Relaxed structures from a DFT study of an N vacancy near the interface of Al2O3 on GaN(0001)

They can include metastable forms and reference structures, such as a clean host or a free molecule. Learned potentials proposed many of the starting structures, and made any amorphous part.

A reaction's end (Al52Ga75H6N74O79, charge +1), relaxed in r2SCAN:
286
Lattice="11.4785 0 0 -0.4415 11.47 0 -0.3313 -0.3754 23.6772" pbc="T T T"
N 7.87 5.497 0.04
N 0.799 10.089 0.038
N 8.75 2.46 0.113
N 2.531 4.006 0.081
N 10.962 4.786 0.133
N 6.973 8.555 0.148
N 6.551 0.177 0.228
N 0.345 1.689 0.193
N 4.756 6.265 0.171
N 3.913 9.368 0.19
N 1.693 7.063 0.254
N 10.053 7.832 0.292
N 9.163 10.889 0.285
Ga 5.169 1.484 0.671
Ga 2.167 2.195 0.702
Ga 7.364 3.738 0.673
Ga 4.32 4.467 0.746
Ga 2.551 10.631 0.738
Ga 8.311 0.735 0.85
Ga 10.484 3.008 0.772
Ga 1.234 5.245 0.802
Ga 9.584 6.005 0.804
Ga 6.567 6.752 0.765
Ga 3.492 7.576 0.815
Ga 0.35 8.358 0.83
Ga 5.683 9.833 0.816
Ga 10.974 11.339 0.796
Ga 8.694 9.085 0.883
N 5.2 1.445 2.663
N 2.125 2.206 2.676
N 10.52 2.975 2.727
N 7.412 3.731 2.676
N 4.322 4.487 2.709
N 1.244 5.267 2.747
N 6.555 6.79 2.725
N 2.552 10.631 2.703
N 10.969 11.379 2.742
N 8.307 0.696 2.779
N 9.631 6.017 2.756
N 3.457 7.568 2.756
N 0.37 8.334 2.769
N 8.743 9.094 2.808
N 5.672 9.862 2.753
Ga 3.447 0.942 3.339
Ga 5.657 3.216 3.328
Ga 4.789 6.269 3.333
Ga 3.891 9.374 3.345
Ga 6.527 0.192 3.359
Ga 0.37 1.699 3.361
Ga 8.744 2.488 3.369
Ga 2.565 3.978 3.354
Ga 10.959 4.751 3.385
Ga 7.86 5.499 3.355
Ga 1.691 7.048 3.383
Ga 10.075 7.805 3.385
Ga 6.976 8.572 3.394
Ga 0.811 10.117 3.394
Ga 9.197 10.887 3.396
N 6.544 0.193 5.311
N 3.441 0.943 5.305
N 0.369 1.692 5.327
N 8.764 2.473 5.33
N 5.664 3.225 5.294
N 2.56 3.986 5.322
N 10.968 4.749 5.348
N 7.879 5.513 5.312
N 4.802 6.279 5.285
N 1.697 7.048 5.343
N 10.087 7.806 5.342
N 6.994 8.591 5.341
N 3.898 9.385 5.295
N 0.805 10.107 5.345
N 9.21 10.882 5.351
Ga 5.206 1.45 5.942
Ga 7.427 3.737 5.948
Ga 4.337 4.5 5.914
Ga 6.566 6.796 5.932
Ga 3.498 7.584 5.866
Ga 5.668 9.881 5.938
Ga -0.064 -0.085 5.997
Ga 8.313 0.684 5.957
Ga 2.124 2.205 5.977
Ga 10.53 2.962 5.979
Ga 1.249 5.261 5.968
Ga 9.635 6.023 5.965
Ga 0.365 8.326 5.966
Ga 8.771 9.093 5.971
Ga 2.565 10.635 5.962
N 3.542 7.607 7.795
N 8.323 0.67 7.914
N 5.19 1.451 7.894
N 10.544 2.952 7.948
N 7.431 3.737 7.904
N 4.327 4.516 7.867
N 9.636 6.019 7.924
N 6.59 6.817 7.88
N 0.386 8.298 7.948
N 8.805 9.085 7.928
N 5.679 9.899 7.888
N 2.548 10.631 7.922
N -0.041 -0.107 7.965
N 2.114 2.215 7.95
N 1.246 5.284 7.98
Ga 4.822 6.3 8.443
Ga 1.802 7.086 8.379
Ga 6.539 0.216 8.547
Ga 8.756 2.451 8.539
Ga 5.647 3.235 8.498
Ga 7.009 8.622 8.5
Ga 3.914 9.392 8.492
Ga 3.438 0.937 8.579
Ga 0.369 1.664 8.633
Ga 2.588 3.994 8.553
Ga 10.921 4.747 8.583
Ga 7.869 5.522 8.55
Ga 10.095 7.779 8.594
Ga 0.818 10.063 8.623
Ga 9.218 10.878 8.578
H 2.335 7.293 9.992
N 5.612 3.259 10.427
N 4.84 6.31 10.375
N 6.991 8.674 10.439
N 3.903 9.44 10.442
N 6.501 0.273 10.499
N 3.391 0.93 10.54
N 8.728 2.44 10.479
N 2.571 4.038 10.53
N 7.818 5.517 10.516
N 9.231 10.881 10.528
N 0.353 1.615 10.638
N 10.823 4.697 10.564
N 10.038 7.738 10.558
N 0.822 9.93 10.608
Ga 7.38 3.706 11.048
Ga 3.68 7.66 11.005
Ga 4.38 4.573 11.074
Ga 1.108 5.112 11.113
Ga 6.557 6.869 11.064
Ga 8.752 9.12 11.104
Ga 5.671 9.961 11.066
Ga 8.288 0.668 11.184
Ga 5.145 1.525 11.172
Ga 2.124 2.211 11.224
Ga 10.45 2.877 11.164
H 1.032 6.775 11.204
Ga 2.548 10.608 11.217
Ga 9.511 5.995 11.298
Ga -0.504 11.252 11.311
Ga 0.178 8.277 11.431
H 8.324 0.589 12.715
O 6.573 7.401 12.823
O 3.822 7.503 12.824
O 4.771 1.94 12.942
O 7.294 3.366 12.87
O 4.751 4.788 12.911
O 1.076 4.967 12.927
O 9.073 8.958 12.93
O 5.313 10.002 12.872
O 1.817 2.421 13.057
O 10.366 2.974 13.098
O 9.021 6.13 13.15
O -0.25 10.667 13.093
O 2.542 10.831 13.089
O 0.181 7.846 13.282
Al 8.129 7.677 13.68
Al 5.583 3.312 13.75
Al 0.474 3.524 13.843
Al 5.285 8.397 13.808
Al 8.688 2.9 13.903
Al 3.994 6.079 13.897
Al 4.144 10.906 13.948
Al 0.802 6.342 14.012
Al 10.539 9.205 14.147
Al 1.116 11.143 14.317
Al 2.837 2.39 14.535
O 8.624 1.325 14.757
O 2.418 6.208 14.771
O -0.331 5.209 14.873
Al 9.31 5.734 14.945
O 6.947 8.631 14.854
O 5.514 0.474 15.019
O 4.107 3.594 14.994
O 5.063 6.883 15.015
O 4.226 9.42 14.966
O 0.381 0.798 15.149
O 9.608 7.633 15.124
O 3.028 0.728 15.216
O 6.634 2.976 15.224
O 8.944 4.014 15.196
O 9.411 10.253 15.237
O 0.682 9.651 15.264
Al 10.114 0.51 15.381
O 1.362 3.125 15.38
Al 7.001 1.174 15.605
O 7.495 5.941 15.649
Al 7.928 9.645 15.964
Al 6.474 7.32 16.122
Al 7.434 4.219 16.301
Al 4.482 0.84 16.515
Al 2.402 6.5 16.524
Al 0.609 1.968 16.649
O 7.228 11.101 16.573
Al 4.32 3.963 16.729
Al -0.193 5.076 16.676
Al 4.048 9.162 16.662
O 2.564 8.225 16.847
O 10.308 1.443 16.851
O 0.719 6.516 16.885
Al 0.955 9.108 16.914
O 9.692 5.835 16.975
Al 9.586 7.62 17.057
O 7.931 8.273 17.095
O 6.127 1.45 17.218
O 3.79 2.368 17.283
O 5.295 8.04 17.338
O 5.9 4.525 17.369
O 3.21 5.217 17.415
O -0.021 3.552 17.514
O 10.742 8.911 17.451
O 3.963 10.753 17.463
O 8.484 3.821 17.781
Al 9.542 2.462 18.04
Al 7.127 0.381 18.096
O 1.488 1.379 18.115
O 1.545 9.857 18.488
Al 9.04 5.362 18.712
O 8.478 1.195 18.772
Al 3.305 2.326 18.986
O 9.678 7.23 19.016
Al 5.061 7.677 19.064
Al 10.257 9.31 19.141
Al 1.521 -0.019 19.219
Al 5.881 4.639 19.203
O 5.89 10.799 19.259
O -0.641 11.023 19.332
Al 0.301 3.47 19.394
O 2.128 3.675 19.352
O 10.703 4.97 19.431
Al 2.917 5.322 19.383
O 4.637 6.01 19.422
O 3.737 8.812 19.425
O 8.666 10.13 19.352
Al 4.078 10.652 19.368
O 10.551 2.202 19.511
O 1.664 6.643 19.453
O 3.386 0.607 19.602
Al 9.85 0.505 19.688
O 4.806 3.269 19.672
O 7.52 5.21 19.712
Al 1.936 8.445 19.659
Al -0.205 6.67 19.822
O 6.49 8.096 19.932
Al 7.1 9.692 19.868
O 0.108 8.5 20.085
O 1.578 -0.279 21.147
O 6.734 2.088 21.346
O 0.531 3.629 21.313
O 3.037 5.14 21.306
O 3.971 10.622 21.326
O 9.318 0.63 21.42
O 5.8 4.771 21.536
O 2.036 8.647 21.478
O 3.402 2.289 21.551
Al 5.241 2.939 21.562
O 8.963 3.86 21.582
O 10.779 6.313 21.56
O 7.235 9.759 21.637
Al 3.163 0.46 21.681
Al 7.599 5.13 21.655
O 8.019 6.92 21.725
O 4.828 7.642 21.744
O 10.02 9.262 21.737
Al 0.473 9.593 21.77
Al 8.349 2.135 21.901
Al 2.231 3.645 21.869
Al 10.606 4.518 21.932
Al 6.63 8.068 21.886
Al 4.474 5.897 21.985
Al 3.663 9.004 22.012
Al 9.626 7.524 22.143
Al 8.759 10.477 22.145
H -0.009 1.293 22.849
H 6.257 -0.222 22.884
H 1.359 6.714 22.91
N 3.1 0.515 23.653
N 5.268 2.865 23.65

A reaction's end (Al52Ga75H6N74O79, charge +1), relaxed in r2SCAN:
286
Lattice="11.4785 0 0 -0.4415 11.47 0 -0.3313 -0.3754 23.6772" pbc="T T T"
N 7.85 5.487 0.035
N 0.783 10.081 0.038
N 8.73 2.451 0.109
N 2.514 3.997 0.082
N 10.944 4.778 0.127
N 6.955 8.547 0.147
N 6.531 0.168 0.229
N 0.327 1.681 0.185
N 4.741 6.257 0.168
N 3.898 9.357 0.191
N 1.675 7.055 0.256
N 10.035 7.827 0.293
N 9.145 10.884 0.282
Ga 5.151 1.477 0.67
Ga 2.148 2.185 0.695
Ga 7.345 3.729 0.67
Ga 4.305 4.457 0.739
Ga 2.536 10.623 0.733
Ga 8.291 0.727 0.848
Ga 10.464 2.999 0.762
Ga 1.215 5.235 0.798
Ga 9.563 5.995 0.792
Ga 6.55 6.743 0.762
Ga 3.474 7.565 0.813
Ga 0.333 8.351 0.829
Ga 5.665 9.824 0.817
Ga 10.955 11.334 0.789
Ga 8.673 9.081 0.877
N 5.176 1.433 2.666
N 2.102 2.191 2.67
N 10.492 2.962 2.717
N 7.388 3.72 2.676
N 4.302 4.476 2.703
N 1.219 5.256 2.749
N 9.599 6.004 2.743
N 6.53 6.781 2.723
N 2.532 10.622 2.698
N 10.94 11.374 2.734
N 8.279 0.687 2.778
N 3.431 7.556 2.76
N 0.344 8.325 2.773
N 8.71 9.09 2.801
N 5.646 9.852 2.755
Ga 3.424 0.931 3.339
Ga 5.634 3.204 3.328
Ga 2.547 3.961 3.339
Ga 4.767 6.254 3.326
Ga 3.866 9.366 3.342
Ga 6.501 0.181 3.364
Ga 0.344 1.693 3.356
Ga 8.718 2.477 3.368
Ga 10.924 4.738 3.366
Ga 7.831 5.488 3.354
Ga 1.664 7.037 3.38
Ga 10.034 7.793 3.361
Ga 6.946 8.562 3.397
Ga 0.788 10.119 3.377
Ga 9.169 10.879 3.393
N 6.513 0.177 5.319
N 3.414 0.926 5.307
N 0.339 1.69 5.322
N 8.732 2.459 5.331
N 5.635 3.211 5.296
N 2.542 3.961 5.304
N 10.92 4.733 5.325
N 7.843 5.501 5.312
N 4.775 6.261 5.279
N 10.024 7.792 5.311
N 6.952 8.578 5.347
N 3.868 9.373 5.296
N 0.776 10.12 5.322
N 9.175 10.872 5.349
N 1.658 7.037 5.365
Ga 3.489 7.572 5.845
Ga 5.177 1.436 5.95
Ga 4.311 4.485 5.918
Ga 1.206 5.205 5.912
Ga 6.533 6.782 5.943
Ga 0.285 8.351 5.892
Ga 11.377 -0.084 5.99
Ga 8.28 0.673 5.966
Ga 2.097 2.187 5.978
Ga 10.495 2.951 5.982
Ga 7.397 3.723 5.953
Ga 9.599 6.011 5.96
Ga 8.727 9.085 5.971
Ga 5.633 9.87 5.954
Ga 2.535 10.621 5.968
N 3.485 7.572 7.797
N 8.284 0.66 7.925
N 5.16 1.437 7.901
N 2.087 2.201 7.947
N 10.515 2.95 7.948
N 7.401 3.725 7.907
N 4.301 4.504 7.87
N 1.203 5.239 7.925
N 9.6 6.007 7.916
N 6.538 6.802 7.896
N 0.289 8.325 7.853
N 8.756 9.077 7.928
N 5.631 9.877 7.911
N 2.519 10.606 7.931
N -0.083 -0.107 7.953
Ga 1.677 7.058 8.037
Ga 8.732 2.443 8.548
Ga 5.621 3.22 8.508
Ga 4.768 6.286 8.47
Ga 6.972 8.606 8.519
Ga 3.873 9.355 8.523
Ga 6.501 0.201 8.569
Ga 3.408 0.922 8.59
Ga 0.338 1.659 8.634
Ga 2.563 3.981 8.563
Ga 10.893 4.744 8.602
Ga 7.834 5.51 8.556
Ga 10.049 7.77 8.585
Ga 0.766 10.065 8.611
Ga 9.182 10.868 8.583
H 2.043 8.272 9.502
H 1.859 7.658 9.943
N 5.604 3.245 10.438
N 4.757 6.318 10.406
N 6.465 0.251 10.525
N 3.367 0.92 10.548
N 8.738 2.447 10.487
N 2.552 4.039 10.52
N 7.796 5.513 10.522
N 10.061 7.724 10.548
N 6.979 8.654 10.456
N 3.844 9.355 10.489
N 9.208 10.87 10.531
N 0.333 1.607 10.627
N 10.884 4.747 10.571
N 0.786 9.927 10.596
Ga 7.374 3.697 11.054
Ga 4.348 4.546 11.082
Ga 1.216 5.388 11.072
Ga 6.525 6.854 11.086
Ga 8.764 9.1 11.11
Ga 5.645 9.927 11.089
Ga 8.276 0.665 11.188
Ga 5.109 1.522 11.197
Ga 2.091 2.239 11.198
Ga 10.48 2.922 11.154
Ga 3.641 7.613 11.211
Ga 2.509 10.601 11.223
Ga 9.518 5.986 11.291
Ga -0.521 11.237 11.312
Ga 0.281 8.158 11.39
H 8.304 0.59 12.72
O 6.581 7.374 12.848
O 7.306 3.344 12.876
O 4.8 4.802 12.9
O 1.093 5.006 12.882
O 9.074 8.945 12.933
O 5.312 9.96 12.894
O 4.713 1.996 12.965
O 1.822 2.432 13.033
O 3.878 7.482 12.982
O 10.388 2.986 13.087
O 9.031 6.114 13.147
O -0.25 10.68 13.1
O 2.549 10.803 13.098
O 0.197 7.831 13.266
Al 5.607 3.332 13.749
Al 8.143 7.655 13.689
Al 0.509 3.553 13.808
Al 8.723 2.891 13.89
Al 5.312 8.36 13.867
Al 4.031 6.001 13.992
Al 0.832 6.34 14.006
Al 4.146 10.859 13.97
Al 10.553 9.199 14.123
Al 1.124 11.139 14.318
Al 2.886 2.398 14.48
O 8.64 1.322 14.755
O 2.426 6.18 14.805
O -0.307 5.204 14.866
Al 9.33 5.718 14.94
O 6.96 8.606 14.873
O 5.529 0.466 14.996
O 4.105 3.678 14.982
O 4.255 9.402 15.009
O 5.093 6.831 15.1
O 9.622 7.619 15.122
O 3.052 0.736 15.198
O 0.404 0.784 15.167
O 6.624 2.974 15.234
O 8.953 4.001 15.191
O 9.427 10.245 15.234
O 1.391 3.122 15.35
O 0.7 9.635 15.256
Al 10.134 0.504 15.381
Al 7.012 1.166 15.593
O 7.525 5.933 15.664
Al 7.949 9.632 15.965
Al 6.504 7.304 16.167
Al 7.444 4.211 16.3
Al 4.494 0.837 16.499
Al 2.406 6.498 16.547
Al 0.636 1.98 16.63
O 7.238 11.088 16.565
Al 4.329 3.977 16.73
Al -0.17 5.074 16.667
Al 4.064 9.154 16.7
O 10.327 1.455 16.841
O 0.718 6.53 16.895
O 2.578 8.219 16.869
Al 0.962 9.095 16.909
O 9.712 5.818 16.975
Al 9.607 7.604 17.05
O 7.955 8.264 17.105
O 6.136 1.435 17.206
O 3.805 2.372 17.257
O 5.908 4.53 17.376
O 3.208 5.212 17.439
O 5.321 8.048 17.374
O 10.748 8.907 17.446
O 0.017 3.559 17.511
O 3.966 10.759 17.47
O 8.49 3.812 17.781
Al 9.541 2.449 18.033
Al 7.13 0.365 18.085
O 1.517 1.388 18.114
O 1.544 9.853 18.486
Al 9.044 5.352 18.71
O 8.482 1.18 18.761
Al 3.275 2.311 18.947
O 9.685 7.218 19.013
Al 5.06 7.672 19.089
Al 10.26 9.309 19.13
Al 1.523 -0.023 19.214
Al 5.875 4.631 19.208
O 5.894 10.793 19.26
O -0.64 11.024 19.315
Al 0.3 3.467 19.391
O 2.123 3.667 19.363
O 10.698 4.958 19.447
Al 2.915 5.312 19.391
O 4.634 6.006 19.44
O 3.736 8.814 19.432
O 8.67 10.123 19.363
Al 4.081 10.656 19.374
O 10.552 2.196 19.501
O 1.662 6.638 19.46
O 3.384 0.605 19.608
Al 9.851 0.5 19.686
O 4.787 3.263 19.663
O 7.519 5.203 19.711
Al 1.932 8.443 19.658
Al -0.207 6.664 19.825
O 6.494 8.09 19.947
Al 7.101 9.686 19.872
O 0.103 8.5 20.086
O 1.57 -0.284 21.144
O 6.719 2.078 21.338
O 0.521 3.615 21.316
O 3.026 5.133 21.312
O 3.968 10.62 21.332
O 9.313 0.628 21.416
Al 5.224 2.928 21.548
O 5.791 4.76 21.531
O 2.028 8.644 21.478
O 3.397 2.282 21.566
O 8.951 3.851 21.581
Al 7.589 5.123 21.65
O 10.774 6.31 21.563
O 7.227 9.756 21.642
Al 3.155 0.457 21.679
O 8.011 6.912 21.73
O 4.819 7.637 21.744
O 10.013 9.258 21.742
Al 0.464 9.587 21.767
Al 8.333 2.127 21.896
Al 2.221 3.634 21.866
Al 10.595 4.511 21.921
Al 6.623 8.063 21.888
Al 4.466 5.889 21.98
Al 3.655 8.999 22.012
Al 9.618 7.52 22.142
Al 8.752 10.475 22.141
H -0.025 1.286 22.84
H 6.236 -0.233 22.885
H 1.341 6.705 22.912
N 5.254 2.855 23.649
N 3.084 0.505 23.652

A reaction's end (Al52Ga75H6N74O79, charge +1), relaxed in r2SCAN:
286
Lattice="11.4785 0 0 -0.4415 11.47 0 -0.3313 -0.3754 23.6772" pbc="T T T"
N 7.846 5.487 0.039
N 0.783 10.077 0.043
N 8.724 2.446 0.112
N 2.514 3.996 0.077
N 10.939 4.774 0.125
N 6.525 0.16 0.236
N 0.323 1.674 0.187
N 4.737 6.256 0.171
N 6.95 8.545 0.156
N 3.893 9.354 0.193
N 1.671 7.051 0.256
N 10.032 7.824 0.299
N 9.142 10.88 0.29
Ga 5.148 1.474 0.67
Ga 2.145 2.182 0.691
Ga 7.341 3.728 0.673
Ga 4.302 4.457 0.744
Ga 2.534 10.616 0.744
Ga 10.46 2.994 0.761
Ga 1.211 5.23 0.796
Ga 9.56 5.994 0.798
Ga 6.544 6.741 0.773
Ga 3.469 7.562 0.817
Ga 0.33 8.346 0.834
Ga 5.657 9.817 0.83
Ga 10.954 11.325 0.798
Ga 8.285 0.721 0.852
Ga 8.67 9.075 0.888
N 5.172 1.429 2.665
N 2.097 2.181 2.664
N 10.484 2.951 2.714
N 7.381 3.717 2.677
N 4.297 4.477 2.708
N 1.211 5.245 2.744
N 9.591 6.004 2.749
N 6.515 6.776 2.736
N 2.527 10.606 2.711
N 10.938 11.358 2.742
N 8.271 0.676 2.781
N 3.422 7.548 2.759
N 0.338 8.316 2.773
N 8.706 9.078 2.813
N 5.634 9.84 2.77
Ga 3.419 0.92 3.335
Ga 0.338 1.681 3.348
Ga 5.626 3.201 3.329
Ga 2.54 3.953 3.336
Ga 6.492 0.171 3.367
Ga 8.708 2.469 3.364
Ga 10.914 4.73 3.363
Ga 7.822 5.486 3.361
Ga 4.749 6.258 3.351
Ga 1.657 7.028 3.383
Ga 10.039 7.788 3.382
Ga 6.941 8.554 3.411
Ga 3.855 9.342 3.369
Ga 0.782 10.099 3.397
Ga 9.163 10.869 3.398
N 6.499 0.161 5.321
N 3.411 0.911 5.3
N 0.329 1.67 5.31
N 8.714 2.447 5.324
N 5.627 3.208 5.295
N 2.536 3.946 5.294
N 10.899 4.72 5.316
N 7.825 5.502 5.32
N 4.742 6.273 5.314
N 1.643 7.014 5.344
N 10.041 7.789 5.339
N 3.851 9.335 5.33
N 0.77 10.087 5.347
N 6.951 8.568 5.361
N 9.167 10.859 5.352
Ga 5.171 1.431 5.944
Ga 4.3 4.482 5.917
Ga 1.194 5.198 5.903
Ga 3.419 7.546 5.931
Ga 8.268 0.659 5.959
Ga 2.088 2.171 5.956
Ga 10.482 2.932 5.959
Ga 7.388 3.72 5.951
Ga 9.588 6.008 5.959
Ga 6.509 6.778 5.96
Ga 0.319 8.305 5.959
Ga 8.729 9.071 5.983
Ga 5.62 9.852 5.963
Ga 2.531 10.609 5.971
Ga 10.931 11.366 5.987
N -0.089 -0.126 7.949
N 8.273 0.642 7.917
N 5.159 1.44 7.896
N 2.078 2.166 7.923
N 10.487 2.91 7.924
N 7.396 3.728 7.907
N 4.294 4.507 7.871
N 1.17 5.158 7.855
N 9.585 6.014 7.922
N 6.507 6.8 7.917
N 3.386 7.549 7.915
N 0.334 8.284 7.94
N 8.758 9.063 7.945
N 5.614 9.86 7.917
N 2.521 10.608 7.926
Ga 1.623 6.944 8.354
Ga 8.708 2.426 8.535
Ga 5.615 3.226 8.502
Ga 2.556 3.942 8.498
Ga 10.857 4.704 8.532
Ga 4.735 6.292 8.511
Ga 6.965 8.601 8.527
Ga 3.846 9.349 8.543
Ga 6.491 0.19 8.556
Ga 3.411 0.915 8.574
Ga 0.329 1.645 8.611
Ga 7.819 5.518 8.563
Ga 10.064 7.769 8.612
Ga 0.783 10.062 8.606
Ga 9.178 10.861 8.581
H 1.413 6.492 10.024
N 5.606 3.279 10.431
N 4.699 6.365 10.45
N 6.474 0.272 10.508
N 3.391 0.941 10.533
N 8.707 2.442 10.475
N 2.584 3.97 10.47
N 10.802 4.702 10.516
N 7.793 5.546 10.533
N 6.99 8.662 10.466
N 3.874 9.43 10.484
N 9.208 10.879 10.533
N 0.328 1.637 10.617
N 10.141 7.747 10.587
N 0.804 10.05 10.573
Ga 1.133 5.089 10.927
Ga 10.433 2.897 11.143
Ga 7.374 3.722 11.051
Ga 4.347 4.572 11.083
Ga 6.494 6.873 11.105
Ga 8.772 9.107 11.12
Ga 5.661 9.954 11.08
Ga 8.265 0.669 11.185
Ga 5.13 1.544 11.175
Ga 2.107 2.208 11.189
Ga 3.579 7.725 11.234
Ga 2.542 10.645 11.215
Ga -0.089 -0.173 11.301
Ga 9.525 6.015 11.299
Ga 0.284 8.415 11.45
H 1.919 7.71 11.451
H 8.313 0.6 12.717
O 1.066 5.115 12.761
O 4.744 1.98 12.945
O 7.309 3.364 12.871
O 4.795 4.8 12.908
O 6.619 7.384 12.866
O 9.084 8.97 12.945
O 5.363 10.008 12.894
O 1.834 2.52 13.009
O 3.985 7.542 12.986
O 10.388 3.02 13.07
O -0.228 10.674 13.081
O 2.568 10.822 13.099
O 9.06 6.126 13.154
O 0.186 7.879 13.266
Al 8.173 7.668 13.701
Al 5.606 3.323 13.751
Al 0.504 3.631 13.78
Al 8.719 2.912 13.891
Al 5.364 8.408 13.868
Al 4.086 6.064 13.96
Al 0.852 6.395 13.963
Al 4.178 10.892 13.954
Al 10.554 9.22 14.147
Al 1.141 11.144 14.329
Al 2.864 2.42 14.484
O 8.646 1.336 14.749
O 2.457 6.186 14.734
O -0.26 5.212 14.815
Al 9.357 5.73 14.946
O 6.984 8.624 14.885
O 5.525 0.504 15.004
O 4.126 3.631 14.989
O 4.3 9.441 15.005
O 5.109 6.84 15.134
O 9.634 7.636 15.123
O 0.411 0.801 15.151
O 3.037 0.761 15.201
O 6.654 2.99 15.225
O 8.977 4.019 15.188
O 9.438 10.27 15.248
O 1.378 3.157 15.325
O 0.703 9.642 15.259
Al 10.143 0.532 15.377
Al 7.02 1.185 15.597
O 7.554 5.953 15.683
Al 7.962 9.652 15.979
Al 6.522 7.321 16.181
Al 7.457 4.228 16.298
Al 4.492 0.861 16.502
Al 2.464 6.521 16.482
Al 0.646 2.008 16.623
Al -0.105 5.101 16.633
O 7.236 11.103 16.567
Al 4.337 3.979 16.727
Al 4.096 9.185 16.693
O 10.335 1.503 16.824
O 0.761 6.592 16.789
O 2.623 8.235 16.837
Al 0.976 9.05 16.897
O 9.77 5.823 16.952
Al 9.615 7.604 17.054
O 7.971 8.279 17.114
O 6.143 1.46 17.209
O 3.805 2.383 17.274
O 5.916 4.533 17.373
O 3.207 5.223 17.408
O 5.346 8.081 17.384
O 10.756 8.903 17.445
O 0.076 3.601 17.505
O 3.977 10.781 17.474
O 8.505 3.83 17.773
Al 9.53 2.454 18.035
Al 7.123 0.376 18.09
O 1.514 1.392 18.103
O 1.543 9.84 18.475
Al 9.061 5.356 18.707
O 8.487 1.181 18.758
Al 3.296 2.322 18.969
O 9.683 7.202 19
Al 5.063 7.682 19.089
Al 10.272 9.329 19.121
Al 1.532 -0.023 19.195
Al 5.883 4.638 19.207
O 5.899 10.799 19.265
O -0.634 11.039 19.3
Al 0.313 3.476 19.381
O 2.138 3.677 19.364
Al 2.913 5.327 19.377
O 4.633 6.012 19.419
O 1.647 6.644 19.434
O 3.734 8.818 19.433
O 8.678 10.126 19.368
Al 4.084 10.659 19.379
O 10.557 2.209 19.485
O 10.703 4.958 19.455
O 3.382 0.605 19.605
Al 9.859 0.51 19.689
O 4.804 3.264 19.668
O 7.528 5.204 19.708
Al 1.929 8.447 19.659
Al -0.214 6.667 19.834
Al 7.108 9.689 19.877
O 6.495 8.095 19.952
O 0.095 8.503 20.087
O 1.57 -0.29 21.137
O 6.72 2.075 21.339
O 0.525 3.618 21.31
O 3.025 5.145 21.304
O 3.965 10.62 21.333
O 9.32 0.632 21.418
O 5.791 4.767 21.528
O 2.026 8.638 21.477
O 3.396 2.283 21.555
Al 5.229 2.93 21.553
O 8.949 3.849 21.582
O 10.77 6.314 21.568
O 7.23 9.76 21.647
Al 3.149 0.454 21.681
Al 7.59 5.126 21.651
O 8.01 6.915 21.733
O 4.818 7.638 21.744
O 10.015 9.261 21.751
Al 0.464 9.587 21.773
Al 8.332 2.128 21.903
Al 2.224 3.641 21.861
Al 10.595 4.509 21.918
Al 6.622 8.067 21.895
Al 4.465 5.892 21.986
Al 3.651 8.998 22.015
Al 8.755 10.477 22.148
Al 9.615 7.523 22.151
H -0.032 1.274 22.842
H 6.231 -0.247 22.892
H 1.338 6.704 22.912
N 5.25 2.854 23.649
N 3.08 0.5 23.653
